Relaxed structures: P213 RhSi(100) on Fm-3m Cu(100)

4 cells of RhSi(100) on 13 of Cu(100), with [001] along [015]; the film is strained by −2.7% and −2.7% in the plane and +4.2% along its normal. The learned potential PET-MAD placed the film on the substrate, for up to three pairs of terminations. DFT then relaxed up to 6 Å on each side of the interface, with the rest of the substrate held and the rest of the film rigid, and the same atoms of each slab alone.

The interface (91 Cu, 40 Rh and 40 Si atoms), relaxed in r2SCAN+rVV10:
171
Lattice="-7.5718 -5.0479 0 5.0479 -7.5718 0 0 0 36" pbc="T T F"
Cu -2.524 -10.097 6.576
Cu 0 -10.097 6.576
Cu -5.048 -7.573 6.576
Cu -2.524 -7.573 6.576
Cu 0 -7.573 6.576
Cu 2.524 -7.573 6.576
Cu -5.048 -5.049 6.576
Cu -2.524 -5.049 6.576
Cu 0 -5.049 6.576
Cu 2.524 -5.049 6.576
Cu -2.524 -2.525 6.576
Cu 0 -2.525 6.576
Cu 0 -0.001 6.576
Cu -1.263 -11.359 8.294
Cu -3.787 -8.835 8.294
Cu -1.263 -8.835 8.294
Cu 1.261 -8.835 8.294
Cu -6.31 -6.311 8.294
Cu -3.787 -6.311 8.294
Cu -1.263 -6.311 8.294
Cu 1.261 -6.311 8.294
Cu 3.785 -6.311 8.294
Cu -3.787 -3.787 8.294
Cu -1.263 -3.787 8.294
Cu 1.261 -3.787 8.294
Cu -1.263 -1.263 8.294
Cu -2.523 -10.095 10.071
Cu 0.001 -10.095 10.071
Cu -5.047 -7.571 10.071
Cu -2.523 -7.571 10.071
Cu 0.001 -7.571 10.071
Cu 2.525 -7.571 10.071
Cu -7.571 -5.047 10.071
Cu -5.047 -5.047 10.071
Cu -2.523 -5.047 10.071
Cu 0.001 -5.047 10.071
Cu 2.525 -5.047 10.071
Cu -2.523 -2.523 10.071
Cu 0.001 -2.523 10.071
Cu -1.262 -11.358 11.825
Cu -3.786 -8.834 11.825
Cu -1.262 -8.834 11.825
Cu 1.262 -8.834 11.825
Cu -6.31 -6.31 11.825
Cu -3.786 -6.31 11.825
Cu -1.262 -6.31 11.825
Cu 1.262 -6.31 11.825
Cu 3.786 -6.31 11.825
Cu -3.786 -3.786 11.825
Cu -1.262 -3.786 11.825
Cu 1.262 -3.786 11.825
Cu -1.262 -1.262 11.825
Cu 2.513 -7.558 13.549
Cu -2.533 -10.062 13.589
Cu -0.008 -10.114 13.581
Cu -5.035 -7.567 13.643
Cu -2.54 -7.566 13.632
Cu -0.048 -7.577 13.589
Cu -5.037 -5.078 13.604
Cu -2.511 -5.081 13.619
Cu 0.001 -5.055 13.589
Cu -7.537 -5.043 13.582
Cu 2.513 -5.007 13.603
Cu -2.514 -2.557 13.584
Cu 0.047 -2.514 13.592
Cu 1.251 -8.838 15.244
Cu -1.247 -11.342 15.339
Cu 1.225 -6.333 15.321
Cu 3.778 -6.278 15.252
Cu -1.178 -3.79 15.328
Cu -1.241 -1.234 15.265
Cu -1.315 -8.857 15.402
Cu -1.252 -6.329 15.447
Cu -3.798 -3.862 15.351
Cu 1.255 -3.78 15.421
Cu -3.776 -8.805 15.479
Cu -6.268 -6.281 15.466
Cu -3.784 -6.325 15.461
Cu -2.602 -12.471 16.938
Cu -2.51 -2.477 16.869
Cu 0.071 -7.701 17.031
Cu 2.525 -5.212 16.988
Cu 0.02 -10.189 17.056
Cu -2.385 -4.947 17.093
Cu 2.511 -7.647 17.16
Cu -0.114 -2.446 17.223
Cu -5.141 -7.582 17.264
Cu 0.087 -5.012 17.333
Cu -2.477 -10.028 17.355
Cu -2.643 -7.508 17.371
Cu -4.878 -5.091 17.479
Si 3.661 -6.626 18.976
Rh -4.452 -9.286 19.136
Si -0.242 -9.132 19.084
Rh -0.786 -6.74 19.127
Rh -6.998 -5.633 19.122
Rh -3.327 -3.108 19.053
Si -2.774 -5.452 19.242
Si 1.101 -2.949 19.188
Si 1.162 -5.502 19.778
Si -1.412 -1.737 19.755
Si -2.627 -8.028 19.917
Rh 1.721 -7.927 19.91
Si -5.196 -4.258 19.91
Rh -2.066 -10.463 20.023
Rh -0.823 -4.106 20.023
Rh -4.61 -6.657 20.097
Si 1.305 -9.821 21.446
Rh -0.694 -8.391 21.438
Rh 3.055 -5.894 21.407
Si -2.502 -12.387 21.463
Si -5.014 -8.594 21.509
Si -1.219 -6.03 21.504
Rh -3.249 -4.602 21.489
Rh 0.523 -2.111 21.479
Si -2.591 -9.694 22.342
Si 1.208 -7.164 22.325
Rh -0.611 -11.042 22.416
Rh 3.167 -8.528 22.409
Rh -3.115 -7.277 22.424
Si -5.117 -5.897 22.384
Rh 0.659 -4.759 22.424
Si -1.324 -3.37 22.366
Rh -4.523 -9.3 23.859
Si -0.219 -9.115 23.898
Rh -0.735 -6.771 23.867
Si 3.56 -6.597 23.891
Rh -7.054 -5.505 23.858
Si -2.745 -5.331 23.907
Rh -3.264 -2.978 23.864
Si 1.037 -2.812 23.901
Rh -2.108 -10.417 24.813
Si -2.662 -8.002 24.776
Rh 1.677 -7.893 24.813
Rh -4.633 -6.631 24.813
Si 1.124 -5.479 24.776
Si -5.185 -4.217 24.776
Rh -0.847 -4.107 24.813
Si -1.4 -1.693 24.776
Rh -0.719 -8.382 26.248
Rh 3.067 -5.859 26.248
Rh -3.243 -4.596 26.248
Rh 0.543 -2.073 26.248
Si -2.496 -12.345 26.312
Si 1.29 -9.821 26.312
Si -5.02 -8.559 26.312
Si -1.234 -6.035 26.312
Rh -0.617 -11.057 27.166
Si -2.584 -9.67 27.205
Rh 3.169 -8.533 27.166
Rh -3.141 -7.271 27.166
Si 1.202 -7.146 27.205
Si -5.108 -5.884 27.205
Rh 0.645 -4.747 27.166
Si -1.322 -3.36 27.205
Rh -4.56 -9.307 28.629
Rh -0.774 -6.783 28.629
Rh -7.084 -5.521 28.629
Rh -3.299 -2.997 28.629
Si -0.225 -9.108 28.806
Si 3.561 -6.584 28.806
Si -2.749 -5.322 28.806
Si 1.037 -2.798 28.806
Rh -2.066 -10.389 29.498
Si -2.644 -8.058 29.511
Rh 1.719 -7.865 29.498
Rh -4.59 -6.604 29.498
Si 1.142 -5.534 29.511
Si -5.168 -4.272 29.511
Rh -0.805 -4.08 29.498
Si -1.382 -1.748 29.511

The strained slab of P213 RhSi(100) alone (40 Rh and 40 Si atoms), relaxed in r2SCAN+rVV10:
80
Lattice="-7.5718 -5.0479 0 5.0479 -7.5718 0 0 0 24" pbc="T T F"
Rh -4.551 -9.369 6.798
Si -0.146 -9.203 6.848
Rh -0.765 -6.847 6.798
Si 3.64 -6.678 6.847
Rh -7.075 -5.583 6.798
Si -2.669 -5.417 6.848
Rh -3.289 -3.061 6.798
Si 1.116 -2.892 6.847
Si -2.662 -8.065 7.53
Si 1.125 -5.542 7.527
Si -5.186 -4.279 7.53
Si -1.4 -1.756 7.528
Rh -2.058 -10.435 7.698
Rh 1.729 -7.912 7.698
Rh -4.582 -6.649 7.698
Rh -0.795 -4.126 7.698
Si -2.466 -12.404 9.12
Si 1.32 -9.88 9.121
Si -4.99 -8.618 9.12
Rh -0.691 -8.447 9.146
Si -1.203 -6.094 9.121
Rh 3.094 -5.923 9.146
Rh -3.216 -4.661 9.146
Rh 0.57 -2.137 9.146
Si -2.567 -9.724 10.029
Si 1.219 -7.2 10.029
Si -5.091 -5.938 10.029
Si -1.305 -3.414 10.029
Rh -0.583 -11.103 10.06
Rh 3.203 -8.578 10.061
Rh -3.107 -7.317 10.06
Rh 0.679 -4.792 10.061
Rh -4.518 -9.315 11.526
Rh -0.732 -6.791 11.526
Rh -7.042 -5.529 11.526
Rh -3.256 -3.005 11.526
Si -0.214 -9.146 11.557
Si 3.572 -6.622 11.557
Si -2.738 -5.36 11.557
Si 1.048 -2.836 11.557
Si -2.648 -8.031 12.432
Si 1.138 -5.507 12.432
Si -5.172 -4.245 12.432
Si -1.386 -1.721 12.432
Rh -2.095 -10.446 12.468
Rh 1.691 -7.922 12.468
Rh -4.619 -6.66 12.468
Rh -0.833 -4.136 12.468
Rh -0.706 -8.411 13.904
Rh 3.08 -5.887 13.904
Rh -3.23 -4.625 13.904
Rh 0.556 -2.101 13.904
Si -2.483 -12.373 13.967
Si 1.303 -9.849 13.967
Si -5.007 -8.587 13.967
Si -1.221 -6.063 13.967
Rh -0.603 -11.085 14.821
Rh 3.183 -8.561 14.821
Rh -3.127 -7.299 14.821
Rh 0.659 -4.775 14.821
Si -2.571 -9.698 14.861
Si 1.215 -7.174 14.861
Si -5.095 -5.912 14.861
Si -1.309 -3.388 14.861
Rh -4.547 -9.335 16.285
Rh -0.761 -6.812 16.285
Rh -7.071 -5.55 16.285
Rh -3.285 -3.026 16.285
Si -0.212 -9.137 16.462
Si 3.574 -6.613 16.462
Si -2.736 -5.351 16.462
Si 1.05 -2.827 16.462
Rh -2.053 -10.418 17.154
Si -2.631 -8.087 17.167
Rh 1.733 -7.894 17.154
Rh -4.577 -6.632 17.154
Si 1.155 -5.563 17.167
Si -5.155 -4.301 17.167
Rh -0.791 -4.108 17.154
Si -1.369 -1.777 17.167
